Relaxed structures from a DFT study of Si on Ga's site next to interstitial H in GaN (P63mc)

They can include metastable forms, forms that only their symmetry keeps from distorting, and reference structures, such as a clean host or a free molecule. Many lattices were held, and may come from another functional. Learned potentials proposed many of the starting structures, and made any amorphous part.

A supercell with the defect (35 Ga, 1 H, 36 N and 1 Si atoms), relaxed in r2SCAN:
73
Lattice="-7.9599 2.7574 5.1846 7.9599 -2.7574 5.1846 4.7759 8.2721 5.1846" pbc="T T T"
N 0.004 1.853 1.948
Ga -1.585 0.912 2.575
Ga 1.587 0.924 2.598
N 6.37 -1.834 4.548
N -1.581 0.868 4.507
N 4.767 0.918 4.53
N 3.177 3.684 4.546
N -3.146 3.78 4.518
N -0.037 3.78 4.519
N 1.563 0.935 4.552
Ga 4.761 -0.934 5.177
Ga 3.165 1.839 5.175
Ga 6.361 1.845 5.163
Ga -3.113 1.877 5.203
Ga -0.061 1.88 5.2
Ga 1.596 4.625 5.174
Ga 4.781 4.594 5.197
Ga 3.194 7.357 5.184
Si -1.593 4.362 5.262
H -1.593 2.881 5.838
N 4.78 -0.908 7.135
N 3.183 1.842 7.125
N 6.369 1.831 7.102
N -4.774 4.6 7.134
N 1.586 4.602 7.127
N -1.596 4.663 7.061
N 3.191 7.341 7.132
N 0.01 7.366 7.145
N 6.361 7.354 7.147
N -3.216 1.823 7.168
N 0.027 1.83 7.163
N 4.791 4.575 7.159
N 7.938 4.578 7.163
Ga 4.78 0.939 7.747
Ga 7.961 0.94 7.749
Ga -1.591 0.928 7.775
Ga 1.605 0.915 7.784
Ga 6.367 3.623 7.824
Ga -3.186 3.674 7.766
Ga -0.003 3.679 7.762
Ga 3.177 3.677 7.772
Ga 9.556 3.686 7.774
Ga -4.775 6.44 7.776
Ga 1.594 6.441 7.781
Ga 4.781 6.421 7.784
Ga 7.939 6.421 7.795
Ga -1.59 6.473 7.773
Ga 0.013 9.202 7.79
N 1.606 0.921 9.738
N -0.007 3.686 9.71
N 3.171 3.689 9.723
N 9.562 3.695 9.725
N -1.589 6.445 9.722
N 1.584 6.438 9.733
N 4.798 6.379 9.737
N 7.933 6.395 9.749
N -3.172 9.191 9.736
N 0.032 9.217 9.747
N 6.369 3.434 9.817
Ga 0.004 1.845 10.36
Ga 3.179 1.862 10.364
Ga 4.797 4.529 10.377
Ga 7.938 4.538 10.382
Ga 1.585 4.606 10.361
Ga 3.198 7.325 10.36
Ga 0.001 7.37 10.383
Ga 6.357 7.355 10.378
Ga -1.575 10.112 10.379
N 1.598 4.603 12.312
N 4.77 4.607 12.325
N 3.186 7.36 12.317
N 6.373 7.352 12.331
Ga 4.776 6.442 12.964

A supercell with the defect (35 Ga, 1 H, 36 N and 1 Si atoms), relaxed in HSE06:
73
Lattice="-7.9599 2.7574 5.1846 7.9599 -2.7574 5.1846 4.7759 8.2721 5.1846" pbc="T T T"
N 0.004 1.852 1.949
Ga -1.586 0.912 2.575
Ga 1.587 0.924 2.597
N 6.371 -1.834 4.548
N -1.581 0.869 4.509
N 4.767 0.918 4.529
N 3.176 3.684 4.547
N -3.146 3.779 4.519
N -0.037 3.778 4.52
N 1.564 0.934 4.552
Ga 4.762 -0.933 5.177
Ga 3.166 1.839 5.174
Ga 6.361 1.845 5.162
Ga -3.114 1.875 5.203
Ga -0.06 1.878 5.199
Ga 1.596 4.625 5.174
Ga 4.781 4.594 5.195
Ga 3.194 7.357 5.183
Si -1.593 4.364 5.263
H -1.593 2.883 5.852
N 4.78 -0.908 7.136
N 3.184 1.842 7.126
N 6.369 1.83 7.101
N -4.775 4.6 7.134
N 1.587 4.602 7.128
N -1.596 4.665 7.064
N 3.191 7.341 7.133
N 0.01 7.366 7.146
N 6.361 7.354 7.148
N -3.216 1.823 7.169
N 0.027 1.83 7.163
N 4.79 4.575 7.159
N 7.938 4.578 7.163
Ga 4.781 0.939 7.747
Ga 7.959 0.94 7.748
Ga -1.592 0.929 7.774
Ga 1.605 0.915 7.783
Ga 6.367 3.623 7.821
Ga -3.187 3.673 7.764
Ga -0.003 3.678 7.76
Ga 3.178 3.677 7.771
Ga 9.555 3.685 7.773
Ga -4.776 6.44 7.775
Ga 1.594 6.44 7.78
Ga 4.781 6.421 7.783
Ga 7.94 6.42 7.794
Ga -1.591 6.474 7.771
Ga 0.013 9.202 7.789
N 1.607 0.922 9.739
N -0.007 3.686 9.709
N 3.171 3.688 9.724
N 9.562 3.694 9.726
N -1.59 6.445 9.723
N 1.584 6.438 9.733
N 4.797 6.38 9.737
N 7.934 6.396 9.749
N -3.173 9.191 9.737
N 0.031 9.216 9.747
N 6.369 3.437 9.817
Ga 0.003 1.845 10.359
Ga 3.18 1.863 10.364
Ga 4.795 4.53 10.377
Ga 7.94 4.538 10.382
Ga 1.585 4.606 10.36
Ga 3.198 7.326 10.36
Ga 0.001 7.369 10.382
Ga 6.358 7.354 10.377
Ga -1.575 10.112 10.378
N 1.596 4.602 12.313
N 4.769 4.607 12.326
N 3.186 7.36 12.318
N 6.373 7.352 12.332
Ga 4.776 6.443 12.964

A supercell with the defect (35 Ga, 1 H, 36 N and 1 Si atoms), relaxed in PBEsol:
73
Lattice="-7.9599 2.7574 5.1846 7.9599 -2.7574 5.1846 4.7759 8.2721 5.1846" pbc="T T T"
N 0.004 1.852 1.947
Ga -1.586 0.913 2.575
Ga 1.588 0.924 2.597
N 6.37 -1.834 4.547
N -1.581 0.868 4.507
N 4.767 0.918 4.529
N 3.178 3.684 4.545
N -3.151 3.775 4.516
N -0.032 3.774 4.518
N 1.565 0.933 4.55
Ga 4.762 -0.934 5.177
Ga 3.166 1.838 5.174
Ga 6.361 1.845 5.163
Ga -3.116 1.874 5.203
Ga -0.058 1.876 5.198
Ga 1.598 4.625 5.174
Ga 4.78 4.595 5.198
Ga 3.193 7.357 5.183
Si -1.593 4.367 5.262
H -1.593 2.873 5.864
N 4.78 -0.908 7.135
N 3.183 1.842 7.124
N 6.369 1.831 7.102
N -4.774 4.601 7.133
N 1.587 4.602 7.127
N -1.596 4.668 7.069
N 3.19 7.341 7.132
N 0.01 7.367 7.145
N 6.361 7.354 7.147
N -3.217 1.823 7.168
N 0.028 1.829 7.162
N 4.79 4.576 7.159
N 7.938 4.578 7.163
Ga 4.78 0.939 7.746
Ga 7.961 0.94 7.747
Ga -1.592 0.93 7.774
Ga 1.606 0.915 7.784
Ga 6.367 3.624 7.822
Ga -3.186 3.674 7.765
Ga -0.003 3.678 7.761
Ga 3.178 3.678 7.771
Ga 9.556 3.685 7.773
Ga -4.774 6.441 7.776
Ga 1.594 6.44 7.78
Ga 4.78 6.422 7.783
Ga 7.94 6.421 7.796
Ga -1.591 6.477 7.776
Ga 0.013 9.203 7.79
N 1.606 0.921 9.739
N -0.007 3.685 9.709
N 3.171 3.689 9.722
N 9.561 3.695 9.724
N -1.59 6.446 9.725
N 1.583 6.438 9.732
N 4.798 6.38 9.736
N 7.934 6.396 9.749
N -3.173 9.192 9.736
N 0.03 9.215 9.746
N 6.369 3.438 9.815
Ga 0.003 1.844 10.36
Ga 3.178 1.863 10.364
Ga 4.796 4.531 10.377
Ga 7.938 4.539 10.382
Ga 1.585 4.606 10.36
Ga 3.197 7.325 10.36
Ga 0.001 7.369 10.384
Ga 6.358 7.354 10.378
Ga -1.576 10.111 10.379
N 1.598 4.603 12.311
N 4.769 4.609 12.324
N 3.186 7.361 12.317
N 6.373 7.352 12.331
Ga 4.776 6.444 12.964

A supercell with the defect (35 Ga, 1 H, 36 N and 1 Si atoms), relaxed in RPBE:
73
Lattice="-7.9599 2.7574 5.1846 7.9599 -2.7574 5.1846 4.7759 8.2721 5.1846" pbc="T T T"
N 0.005 1.852 1.947
Ga -1.585 0.913 2.574
Ga 1.589 0.924 2.597
N 6.37 -1.833 4.546
N -1.58 0.868 4.507
N 4.766 0.917 4.528
N 3.177 3.684 4.546
N -3.144 3.78 4.518
N -0.038 3.78 4.519
N 1.564 0.934 4.55
Ga 4.761 -0.935 5.176
Ga 3.166 1.838 5.173
Ga 6.36 1.845 5.161
Ga -3.116 1.876 5.201
Ga -0.057 1.879 5.197
Ga 1.596 4.625 5.173
Ga 4.78 4.594 5.199
Ga 3.194 7.357 5.183
Si -1.593 4.363 5.265
H -1.593 2.882 5.861
N 4.78 -0.907 7.135
N 3.184 1.842 7.124
N 6.37 1.83 7.099
N -4.773 4.6 7.133
N 1.586 4.602 7.126
N -1.596 4.672 7.063
N 3.191 7.34 7.132
N 0.011 7.368 7.144
N 6.36 7.354 7.148
N -3.219 1.822 7.168
N 0.03 1.829 7.162
N 4.792 4.575 7.161
N 7.936 4.577 7.165
Ga 4.781 0.939 7.746
Ga 7.96 0.94 7.748
Ga -1.592 0.931 7.772
Ga 1.608 0.915 7.785
Ga 6.366 3.622 7.828
Ga -3.183 3.674 7.762
Ga -0.006 3.679 7.758
Ga 3.177 3.677 7.771
Ga 9.556 3.686 7.773
Ga -4.774 6.44 7.776
Ga 1.593 6.44 7.781
Ga 4.78 6.422 7.784
Ga 7.938 6.42 7.797
Ga -1.591 6.48 7.776
Ga 0.013 9.203 7.79
N 1.607 0.921 9.739
N -0.008 3.686 9.707
N 3.171 3.69 9.722
N 9.561 3.696 9.724
N -1.59 6.446 9.724
N 1.583 6.439 9.733
N 4.799 6.377 9.737
N 7.932 6.393 9.75
N -3.173 9.191 9.737
N 0.032 9.217 9.747
N 6.369 3.425 9.82
Ga 0.004 1.845 10.359
Ga 3.18 1.863 10.364
Ga 4.799 4.527 10.376
Ga 7.935 4.535 10.381
Ga 1.584 4.606 10.36
Ga 3.199 7.323 10.36
Ga 0 7.37 10.385
Ga 6.357 7.355 10.378
Ga -1.576 10.111 10.379
N 1.598 4.603 12.312
N 4.768 4.61 12.324
N 3.185 7.362 12.317
N 6.374 7.352 12.332
Ga 4.775 6.445 12.965
